Relaxed structures from a DFT study of these cases:
- acetone adsorbed on bare Ru(0001)
- the reaction acetone → C3H5O* + H* (by C-H scission) on bare Ru(0001)

They can include metastable forms and reference structures, such as a clean host or a free molecule. Learned potentials proposed many of the starting structures, and made any amorphous part.

A slab (C3H6ORu64), relaxed in r2SCAN+rVV10 with the first 32 atoms held:
74
Lattice="10.788 0 0 -5.394 9.3427 0 0 0 25" pbc="T T F"
Ru 0 1.557 6
Ru 2.697 1.557 6
Ru 5.394 1.557 6
Ru 8.091 1.557 6
Ru -1.348 3.893 6
Ru 1.348 3.893 6
Ru 4.045 3.893 6
Ru 6.743 3.893 6
Ru -2.697 6.228 6
Ru 0 6.228 6
Ru 2.697 6.228 6
Ru 5.394 6.228 6
Ru -4.045 8.564 6
Ru -1.348 8.564 6
Ru 1.348 8.564 6
Ru 4.045 8.564 6
Ru 1.348 0.779 8.126
Ru 4.045 0.779 8.126
Ru 6.743 0.779 8.126
Ru 9.44 0.779 8.126
Ru 0 3.114 8.126
Ru 2.697 3.114 8.126
Ru 5.394 3.114 8.126
Ru 8.091 3.114 8.126
Ru -1.348 5.45 8.126
Ru 1.348 5.45 8.126
Ru 4.045 5.45 8.126
Ru 6.743 5.45 8.126
Ru -2.697 7.786 8.126
Ru 0 7.786 8.126
Ru 2.697 7.786 8.126
Ru 5.394 7.786 8.126
Ru -0.008 1.554 10.236
Ru -4.054 8.562 10.236
Ru 4.038 8.562 10.249
Ru 2.689 1.555 10.259
Ru 5.396 1.554 10.26
Ru 8.083 1.564 10.26
Ru -1.349 3.896 10.26
Ru 1.346 3.89 10.251
Ru 4.042 3.9 10.26
Ru 6.744 3.896 10.255
Ru -2.697 6.231 10.26
Ru 0 6.232 10.251
Ru 2.695 6.229 10.253
Ru 5.394 6.223 10.26
Ru -1.355 8.567 10.251
Ru 1.347 8.567 10.253
Ru 4.063 0.79 12.298
Ru 6.755 0.781 12.302
Ru 9.406 0.772 12.325
Ru 2.713 3.13 12.298
Ru 5.39 3.115 12.305
Ru 8.079 3.131 12.303
Ru -0.006 3.152 12.303
Ru 6.749 5.437 12.302
Ru -1.344 5.458 12.305
Ru 1.345 5.452 12.302
Ru 4.052 5.466 12.301
Ru -2.67 7.766 12.302
Ru -0.003 7.788 12.303
Ru 2.654 7.765 12.303
Ru 5.367 7.766 12.327
Ru 1.382 0.804 12.363
O 5.372 9.334 13.89
C 1.069 0.632 14.459
H -0.012 2.504 14.636
H -3.229 8.114 14.65
C 0.703 1.887 15.203
C -3.413 9.044 15.21
H 2.94 0.181 15.411
H 1.591 2.486 15.408
H 0.218 1.633 16.155
H -3.872 8.756 16.165

A slab (C3H6ORu64), relaxed in r2SCAN+rVV10 with the first 32 atoms held:
74
Lattice="10.788 0 0 -5.394 9.3427 0 0 0 25" pbc="T T F"
Ru 0 1.557 6
Ru 2.697 1.557 6
Ru 5.394 1.557 6
Ru 8.091 1.557 6
Ru -1.348 3.893 6
Ru 1.348 3.893 6
Ru 4.045 3.893 6
Ru 6.743 3.893 6
Ru -2.697 6.228 6
Ru 0 6.228 6
Ru 2.697 6.228 6
Ru 5.394 6.228 6
Ru -4.045 8.564 6
Ru -1.348 8.564 6
Ru 1.348 8.564 6
Ru 4.045 8.564 6
Ru 1.348 0.779 8.126
Ru 4.045 0.779 8.126
Ru 6.743 0.779 8.126
Ru 9.44 0.779 8.126
Ru 0 3.114 8.126
Ru 2.697 3.114 8.126
Ru 5.394 3.114 8.126
Ru 8.091 3.114 8.126
Ru -1.348 5.45 8.126
Ru 1.348 5.45 8.126
Ru 4.045 5.45 8.126
Ru 6.743 5.45 8.126
Ru -2.697 7.786 8.126
Ru 0 7.786 8.126
Ru 2.697 7.786 8.126
Ru 5.394 7.786 8.126
Ru -0.004 1.558 10.247
Ru 2.693 1.557 10.241
Ru 1.344 3.893 10.241
Ru 4.058 3.902 10.226
Ru 5.391 1.561 10.254
Ru 8.088 1.562 10.257
Ru -1.356 3.899 10.255
Ru 6.748 3.891 10.256
Ru -2.693 6.234 10.258
Ru -0.001 6.23 10.265
Ru 2.697 6.229 10.255
Ru 5.392 6.239 10.257
Ru -4.045 8.559 10.255
Ru -1.35 8.566 10.264
Ru 1.344 8.565 10.25
Ru 4.046 8.563 10.257
Ru 1.305 0.818 12.339
Ru 4.058 0.77 12.307
Ru 6.735 0.777 12.305
Ru 9.39 0.755 12.296
Ru 0.007 3.063 12.337
Ru 2.712 3.128 12.304
Ru 5.416 3.124 12.295
Ru 8.078 3.117 12.304
Ru -1.364 5.466 12.302
Ru 1.344 5.47 12.309
Ru 4.062 5.469 12.296
Ru 6.738 5.452 12.302
Ru -2.695 7.77 12.302
Ru 0.001 7.791 12.311
Ru 2.689 7.785 12.304
Ru 5.388 7.778 12.305
O 0.969 2.124 14.025
C 2.161 2.817 14.342
H 3.33 0.987 14.569
H 1.155 4.744 14.555
C 3.112 1.924 15.112
C 1.856 4.089 15.104
H 4.055 2.436 15.31
H 2.768 4.652 15.306
H 2.66 1.624 16.067
H 1.363 3.851 16.057

A slab (C3H6ORu64), relaxed in r2SCAN+rVV10 with the first 32 atoms held:
74
Lattice="10.788 0 0 -5.394 9.3427 0 0 0 25" pbc="T T F"
Ru 0 1.557 6
Ru 2.697 1.557 6
Ru 5.394 1.557 6
Ru 8.091 1.557 6
Ru -1.348 3.893 6
Ru 1.348 3.893 6
Ru 4.045 3.893 6
Ru 6.743 3.893 6
Ru -2.697 6.228 6
Ru 0 6.228 6
Ru 2.697 6.228 6
Ru 5.394 6.228 6
Ru -4.045 8.564 6
Ru -1.348 8.564 6
Ru 1.348 8.564 6
Ru 4.045 8.564 6
Ru 1.348 0.779 8.126
Ru 4.045 0.779 8.126
Ru 6.743 0.779 8.126
Ru 9.44 0.779 8.126
Ru 0 3.114 8.126
Ru 2.697 3.114 8.126
Ru 5.394 3.114 8.126
Ru 8.091 3.114 8.126
Ru -1.348 5.45 8.126
Ru 1.348 5.45 8.126
Ru 4.045 5.45 8.126
Ru 6.743 5.45 8.126
Ru -2.697 7.786 8.126
Ru 0 7.786 8.126
Ru 2.697 7.786 8.126
Ru 5.394 7.786 8.126
Ru 2.694 1.558 10.248
Ru 8.089 1.559 10.249
Ru -0.002 6.229 10.247
Ru 5.391 6.231 10.249
Ru 0.001 1.56 10.26
Ru 5.393 1.557 10.253
Ru -1.351 3.892 10.252
Ru 1.345 3.89 10.257
Ru 4.042 3.893 10.256
Ru 6.742 3.893 10.256
Ru -2.696 6.228 10.258
Ru 2.694 6.231 10.26
Ru -4.048 8.567 10.253
Ru -1.347 8.565 10.253
Ru 1.345 8.566 10.251
Ru 4.043 8.564 10.257
Ru 1.366 0.756 12.294
Ru 4.039 0.782 12.306
Ru 6.742 0.782 12.306
Ru 9.424 0.757 12.301
Ru 2.72 3.116 12.297
Ru 5.395 3.113 12.305
Ru 8.057 3.124 12.295
Ru -1.373 5.469 12.295
Ru 1.367 5.473 12.295
Ru 4.041 5.453 12.303
Ru 6.744 5.45 12.303
Ru -2.699 7.791 12.304
Ru -0.001 7.785 12.305
Ru 2.69 7.791 12.306
Ru 5.393 7.787 12.302
Ru 0.003 3.114 12.358
O 0.115 3.391 14.463
H -0.217 0.752 14.911
H 9.004 1.541 14.853
C 9.926 1.461 15.453
C -0.198 2.785 15.493
H 9.691 1.067 16.44
H 0.59 4.379 16.674
C 0.106 3.415 16.81
H 0.748 2.748 17.392
H -0.819 3.532 17.38

A slab (C3H6ORu64), relaxed in r2SCAN+rVV10 with the first 32 atoms held:
74
Lattice="10.788 0 0 -5.394 9.3427 0 0 0 25" pbc="T T F"
Ru 0 1.557 6
Ru 2.697 1.557 6
Ru 5.394 1.557 6
Ru 8.091 1.557 6
Ru -1.348 3.893 6
Ru 1.348 3.893 6
Ru 4.045 3.893 6
Ru 6.743 3.893 6
Ru -2.697 6.228 6
Ru 0 6.228 6
Ru 2.697 6.228 6
Ru 5.394 6.228 6
Ru -4.045 8.564 6
Ru -1.348 8.564 6
Ru 1.348 8.564 6
Ru 4.045 8.564 6
Ru 1.348 0.779 8.126
Ru 4.045 0.779 8.126
Ru 6.743 0.779 8.126
Ru 9.44 0.779 8.126
Ru 0 3.114 8.126
Ru 2.697 3.114 8.126
Ru 5.394 3.114 8.126
Ru 8.091 3.114 8.126
Ru -1.348 5.45 8.126
Ru 1.348 5.45 8.126
Ru 4.045 5.45 8.126
Ru 6.743 5.45 8.126
Ru -2.697 7.786 8.126
Ru 0 7.786 8.126
Ru 2.697 7.786 8.126
Ru 5.394 7.786 8.126
Ru 2.696 1.559 10.246
Ru 8.089 1.559 10.248
Ru -0.002 6.23 10.248
Ru 5.392 6.229 10.247
Ru -0.002 1.557 10.253
Ru 5.392 1.561 10.253
Ru -1.351 3.894 10.257
Ru 1.349 3.893 10.257
Ru 4.045 3.893 10.253
Ru 6.738 3.892 10.259
Ru -2.7 6.231 10.257
Ru 2.698 6.23 10.256
Ru -4.048 8.566 10.252
Ru -1.351 8.567 10.257
Ru 1.348 8.568 10.256
Ru 4.046 8.567 10.254
Ru 1.344 0.781 12.302
Ru 4.036 0.751 12.296
Ru 6.746 0.756 12.295
Ru 9.434 0.784 12.307
Ru 0.003 3.112 12.305
Ru 2.665 3.124 12.296
Ru 8.118 3.119 12.295
Ru -1.352 5.452 12.302
Ru 1.349 5.451 12.304
Ru 4.025 5.471 12.296
Ru 6.756 5.476 12.295
Ru -2.701 7.795 12.305
Ru -0.002 7.792 12.304
Ru 2.697 7.79 12.304
Ru 5.392 7.784 12.306
Ru 5.394 3.119 12.363
O 5.673 3.27 14.462
H 3.943 1.256 14.935
H 3.072 2.776 14.947
C 3.822 2.192 15.501
C 5.11 2.927 15.508
H 3.453 1.971 16.501
H 6.684 3.803 16.652
C 5.756 3.26 16.809
H 5.949 2.336 17.363
H 5.069 3.851 17.421

A slab (C3H6ORu64), relaxed in r2SCAN+rVV10 with the first 32 atoms held:
74
Lattice="10.788 0 0 -5.394 9.3427 0 0 0 25" pbc="T T F"
Ru 0 1.557 6
Ru 2.697 1.557 6
Ru 5.394 1.557 6
Ru 8.091 1.557 6
Ru -1.348 3.893 6
Ru 1.348 3.893 6
Ru 4.045 3.893 6
Ru 6.743 3.893 6
Ru -2.697 6.228 6
Ru 0 6.228 6
Ru 2.697 6.228 6
Ru 5.394 6.228 6
Ru -4.045 8.564 6
Ru -1.348 8.564 6
Ru 1.348 8.564 6
Ru 4.045 8.564 6
Ru 1.348 0.779 8.126
Ru 4.045 0.779 8.126
Ru 6.743 0.779 8.126
Ru 9.44 0.779 8.126
Ru 0 3.114 8.126
Ru 2.697 3.114 8.126
Ru 5.394 3.114 8.126
Ru 8.091 3.114 8.126
Ru -1.348 5.45 8.126
Ru 1.348 5.45 8.126
Ru 4.045 5.45 8.126
Ru 6.743 5.45 8.126
Ru -2.697 7.786 8.126
Ru 0 7.786 8.126
Ru 2.697 7.786 8.126
Ru 5.394 7.786 8.126
Ru -1.35 3.896 10.249
Ru 4.043 3.895 10.248
Ru -4.047 8.566 10.249
Ru 1.346 8.564 10.249
Ru -0.003 1.56 10.257
Ru 2.695 1.561 10.26
Ru 5.393 1.561 10.253
Ru 8.089 1.558 10.253
Ru 1.345 3.895 10.253
Ru 6.739 3.892 10.253
Ru -2.699 6.23 10.253
Ru -0.003 6.23 10.26
Ru 2.693 6.231 10.253
Ru 5.39 6.228 10.259
Ru -1.351 8.565 10.253
Ru 4.042 8.566 10.256
Ru 1.346 0.784 12.303
Ru 4.046 0.78 12.305
Ru 6.737 0.775 12.307
Ru 9.433 0.782 12.306
Ru -0.015 3.094 12.298
Ru 2.701 3.085 12.295
Ru 5.389 3.117 12.305
Ru 8.091 3.12 12.307
Ru -1.38 5.444 12.295
Ru 6.742 5.449 12.305
Ru 4.071 5.463 12.294
Ru -2.702 7.788 12.3
Ru -0.01 7.814 12.296
Ru 2.709 7.81 12.297
Ru 5.389 7.785 12.303
Ru 1.337 5.456 12.357
O 1.644 5.272 14.448
H -0.905 5.943 14.995
H 0.075 7.394 14.98
C 1.127 5.636 15.51
C -0.104 6.463 15.54
H 2.664 4.64 16.604
H -0.433 6.697 16.551
C 1.769 5.227 16.791
H 1.056 4.649 17.387
H 2.014 6.117 17.378

A slab (C3H6ORu64), relaxed in r2SCAN+rVV10 with the first 32 atoms held:
74
Lattice="10.788 0 0 -5.394 9.3427 0 0 0 25" pbc="T T F"
Ru 0 1.557 6
Ru 2.697 1.557 6
Ru 5.394 1.557 6
Ru 8.091 1.557 6
Ru -1.348 3.893 6
Ru 1.348 3.893 6
Ru 4.045 3.893 6
Ru 6.743 3.893 6
Ru -2.697 6.228 6
Ru 0 6.228 6
Ru 2.697 6.228 6
Ru 5.394 6.228 6
Ru -4.045 8.564 6
Ru -1.348 8.564 6
Ru 1.348 8.564 6
Ru 4.045 8.564 6
Ru 1.348 0.779 8.126
Ru 4.045 0.779 8.126
Ru 6.743 0.779 8.126
Ru 9.44 0.779 8.126
Ru 0 3.114 8.126
Ru 2.697 3.114 8.126
Ru 5.394 3.114 8.126
Ru 8.091 3.114 8.126
Ru -1.348 5.45 8.126
Ru 1.348 5.45 8.126
Ru 4.045 5.45 8.126
Ru 6.743 5.45 8.126
Ru -2.697 7.786 8.126
Ru 0 7.786 8.126
Ru 2.697 7.786 8.126
Ru 5.394 7.786 8.126
Ru 1.346 3.895 10.248
Ru -4.048 8.554 10.208
Ru 0.013 1.562 10.258
Ru 2.68 1.561 10.257
Ru 5.398 1.563 10.256
Ru 8.084 1.562 10.256
Ru -1.349 3.899 10.259
Ru 4.042 3.899 10.259
Ru 6.74 3.89 10.252
Ru -2.69 6.232 10.258
Ru 0 6.232 10.251
Ru 2.693 6.233 10.25
Ru 5.383 6.232 10.257
Ru -1.355 8.557 10.262
Ru 1.346 8.571 10.251
Ru 4.047 8.558 10.264
Ru 4.082 0.807 12.293
Ru 6.739 0.776 12.304
Ru 9.396 0.807 12.295
Ru -0.007 3.14 12.3
Ru 2.697 3.139 12.3
Ru 5.387 3.122 12.301
Ru 8.092 3.121 12.301
Ru 6.739 5.411 12.293
Ru -1.354 5.47 12.302
Ru 1.345 5.454 12.305
Ru 4.045 5.47 12.302
Ru -2.66 7.76 12.336
Ru 0 7.789 12.302
Ru 2.689 7.788 12.302
Ru 5.351 7.759 12.334
Ru 1.346 0.822 12.385
O -4.051 8.581 13.822
C 1.344 0.476 14.476
H 3.498 0.429 14.675
H 9.976 0.43 14.666
C 0.076 0.748 15.233
C 2.609 0.746 15.239
H -0.016 1.813 15.449
H 2.699 1.81 15.458
H 0.071 0.195 16.182
H 2.608 0.19 16.186

A slab (C3H6ORu64), relaxed in r2SCAN+rVV10 with the first 32 atoms held:
74
Lattice="10.788 0 0 -5.394 9.3427 0 0 0 25" pbc="T T F"
Ru 0 1.557 6
Ru 2.697 1.557 6
Ru 5.394 1.557 6
Ru 8.091 1.557 6
Ru -1.348 3.893 6
Ru 1.348 3.893 6
Ru 4.045 3.893 6
Ru 6.743 3.893 6
Ru -2.697 6.228 6
Ru 0 6.228 6
Ru 2.697 6.228 6
Ru 5.394 6.228 6
Ru -4.045 8.564 6
Ru -1.348 8.564 6
Ru 1.348 8.564 6
Ru 4.045 8.564 6
Ru 1.348 0.779 8.126
Ru 4.045 0.779 8.126
Ru 6.743 0.779 8.126
Ru 9.44 0.779 8.126
Ru 0 3.114 8.126
Ru 2.697 3.114 8.126
Ru 5.394 3.114 8.126
Ru 8.091 3.114 8.126
Ru -1.348 5.45 8.126
Ru 1.348 5.45 8.126
Ru 4.045 5.45 8.126
Ru 6.743 5.45 8.126
Ru -2.697 7.786 8.126
Ru 0 7.786 8.126
Ru 2.697 7.786 8.126
Ru 5.394 7.786 8.126
Ru 5.39 1.558 10.249
Ru 1.351 3.89 10.236
Ru 4.043 3.892 10.238
Ru -0.013 6.243 10.228
Ru 2.695 6.242 10.239
Ru 2.69 1.55 10.252
Ru -0.006 1.556 10.259
Ru 8.091 1.558 10.252
Ru -1.346 3.89 10.251
Ru 6.741 3.896 10.25
Ru -2.706 6.227 10.265
Ru 5.385 6.229 10.264
Ru -4.053 8.57 10.256
Ru -1.35 8.576 10.251
Ru 1.347 8.561 10.254
Ru 4.039 8.568 10.265
Ru 1.339 0.754 12.297
Ru 4.042 0.767 12.293
Ru 6.744 0.776 12.304
Ru 9.427 0.777 12.308
Ru 0.002 3.123 12.331
Ru 2.756 3.133 12.31
Ru 5.438 3.101 12.283
Ru 8.081 3.1 12.299
Ru 4.025 5.403 12.333
Ru 6.727 5.443 12.328
Ru -1.381 5.465 12.312
Ru 1.287 5.455 12.335
Ru -2.701 7.813 12.33
Ru -0.007 7.823 12.292
Ru 2.696 7.818 12.3
Ru 5.384 7.808 12.301
H -2.724 6.25 13.397
O 3.078 4.307 14.093
C 0.671 4.481 14.221
H 0.632 3.357 14.282
C 1.987 5.035 14.406
H -0.126 4.957 14.785
H 3.096 6.747 15.064
C 2.222 6.164 15.364
H 1.355 6.822 15.42
H 2.418 5.749 16.359
